Relaxed structures: GaAs/AlAs0.0625P0.9375 on GaAs(001)

Each layer is strained to the substrate's lattice, and an alloy is one quasirandom cell.

A superlattice of the two layers (Al24As26Ga24P22), relaxed in r2SCAN:
96
Lattice="7.9917 0 0 0 7.9917 0 0 0 32.8327" pbc="T T T"
Ga 0 0 0.701
Ga 3.996 0 0.701
Ga 4.005 3.996 0.714
Ga 7.983 3.996 0.714
As 1.998 0 2.116
As 5.994 0 2.118
As 1.998 3.996 2.119
As 5.994 3.996 2.135
Ga 1.998 1.997 3.529
Ga 5.994 1.995 3.534
Ga 1.998 5.994 3.529
Ga 5.994 5.996 3.534
As 0.001 1.997 4.944
As 3.995 1.997 4.944
As 0.001 5.995 4.944
As 3.995 5.995 4.944
Ga 0.001 0 6.358
Ga 3.995 0 6.358
Ga 0 3.996 6.356
Ga 3.995 3.996 6.356
As 1.998 0 7.77
As 5.994 0 7.77
As 1.998 3.996 7.77
As 5.994 3.996 7.769
Ga 1.998 1.997 9.182
Ga 5.994 1.998 9.183
Ga 1.998 5.994 9.182
Ga 5.994 5.994 9.183
As 0.001 1.997 10.595
As 3.995 1.997 10.595
As 0.001 5.995 10.595
As 3.995 5.995 10.595
Ga 0 0 12.009
Ga 3.995 0 12.009
Ga 0.002 3.996 12.005
Ga 3.994 3.996 12.005
As 1.998 0 13.424
As 5.994 0 13.421
As 1.998 3.996 13.423
As 5.994 3.996 13.406
Ga 1.998 1.999 14.837
Ga 5.994 2.007 14.824
Ga 1.998 5.993 14.837
Ga 5.994 5.985 14.824
As 4.004 2.007 16.248
As 7.984 2.007 16.248
As 4.004 5.985 16.248
As 7.984 5.985 16.248
Al 4.04 0 17.639
Al 7.948 0 17.639
Al 3.999 3.996 17.676
Al 7.988 3.996 17.676
As 1.998 0 18.996
P 5.994 0 19.002
P 1.998 3.996 18.996
P 5.994 3.996 18.999
Al 5.994 2.001 20.323
Al 5.994 5.99 20.323
Al 1.998 2.039 20.355
Al 1.998 5.953 20.355
P 4.003 2.005 21.654
P 7.985 2.005 21.654
P 4.003 5.987 21.654
P 7.985 5.987 21.654
Al 0 0 22.964
Al 3.996 0 22.964
Al 4.002 3.996 22.975
Al 7.986 3.996 22.975
P 1.998 0 24.285
P 5.994 0 24.283
P 1.998 3.996 24.286
P 5.994 3.996 24.285
Al 1.998 1.997 25.605
Al 5.994 2.004 25.595
Al 1.998 5.994 25.605
Al 5.994 5.988 25.595
P 4.003 2.005 26.916
P 7.985 2.005 26.916
P 4.003 5.987 26.916
P 7.985 5.987 26.916
Al 4.038 0 28.216
Al 7.95 0 28.216
Al 3.999 3.996 28.248
Al 7.988 3.996 28.248
As 1.998 0 29.573
P 5.994 0 29.575
P 1.998 3.996 29.568
P 5.994 3.996 29.571
Al 1.998 2.041 30.926
Al 5.994 2.002 30.892
Al 1.998 5.951 30.926
Al 5.994 5.99 30.892
P 4.004 2.007 32.219
P 7.984 2.007 32.219
P 4.004 5.985 32.219
P 7.984 5.985 32.219
